Relaxed crystal structures

MnCu3Be4 (Im-3m), relaxed in r2SCAN:
{"group": "Im-3m", "cell": {"a": 5.39}, "sites": [["Mn", "2a", 0, 0, 0], ["Cu", "6b", 0, 0.5, 0.5], ["Be", "8c", 0.25, 0.25, 0.25]]}

Cu5Be2In (P4/mmm), relaxed in r2SCAN:
{"group": "P4/mmm", "cell": {"a": 3.838, "c": 6.327}, "sites": [["In", "1a", 0, 0, 0], ["Cu", "1c", 0.5, 0.5, 0], ["Cu", "4i", 0, 0.5, 0.2972], ["Be", "1b", 0, 0, 0.5], ["Be", "1d", 0.5, 0.5, 0.5]]}

MnCu5Be2 (P4/mmm), relaxed in r2SCAN:
{"group": "P4/mmm", "cell": {"a": 3.73, "c": 6.305}, "sites": [["Mn", "1a", 0, 0, 0], ["Cu", "1c", 0.5, 0.5, 0], ["Cu", "4i", 0, 0.5, 0.2862], ["Be", "1b", 0, 0, 0.5], ["Be", "1d", 0.5, 0.5, 0.5]]}

MnCu2Be (P4/mmm), relaxed in r2SCAN:
{"group": "P4/mmm", "cell": {"a": 2.704, "c": 6.174}, "sites": [["Mn", "1a", 0, 0, 0], ["Cu", "2h", 0.5, 0.5, 0.29], ["Be", "1b", 0, 0, 0.5]]}

MnCu5Be2 (I4/mmm), relaxed in r2SCAN:
{"group": "I4/mmm", "cell": {"a": 3.756, "c": 12.398}, "sites": [["Mn", "2a", 0, 0, 0], ["Cu", "2b", 0, 0, 0.5], ["Cu", "8g", 0, 0.5, 0.1429], ["Be", "4e", 0, 0, 0.2507]]}

HfCu4In (F-43m), relaxed in r2SCAN:
{"group": "F-43m", "cell": {"a": 7.013}, "sites": [["Hf", "4a", 0, 0, 0], ["In", "4c", 0.25, 0.25, 0.25], ["Cu", "16e", 0.6254, 0.6254, 0.6254]]}

Hf2Cu2In (P4/mbm), relaxed in r2SCAN:
{"group": "P4/mbm", "cell": {"a": 7.003, "c": 3.559}, "sites": [["Hf", "4h", 0.1683, 0.6683, 0.5], ["Cu", "4g", 0.3758, 0.8758, 0], ["In", "2a", 0, 0, 0]]}

HfCu4In (P63mc), relaxed in r2SCAN:
{"group": "P6_3mc", "cell": {"a": 4.934, "c": 8.206}, "sites": [["Hf", "2b", "1/3", "2/3", 0], ["Cu", "2a", 0, 0, 0.0624], ["Cu", "6c", 0.1687, 0.8313, 0.3154], ["In", "2b", "1/3", "2/3", 0.6307]]}

HfCu4In (P-6m2), relaxed in r2SCAN:
{"group": "P-6m2", "cell": {"a": 4.934, "c": 8.248}, "sites": [["Hf", "2h", "1/3", "2/3", 0.1888], ["In", "2i", "2/3", "1/3", 0.3061], ["Cu", "2g", 0, 0, 0.2531], ["Cu", "3j", 0.833, 0.167, 0], ["Cu", "3k", 0.1693, 0.8307, 0.5]]}

HfCu4In (R-3m), relaxed in r2SCAN:
{"group": "R-3m", "cell": {"a": 4.912, "c": 25.024}, "sites": [["Hf", "6c", 0, 0, 0.0612], ["In", "6c", 0, 0, 0.4374], ["Cu", "6c", 0, 0, 0.2496], ["Cu", "9e", 0.5, 0, 0], ["Cu", "9d", 0.5, 0, 0.5]]}
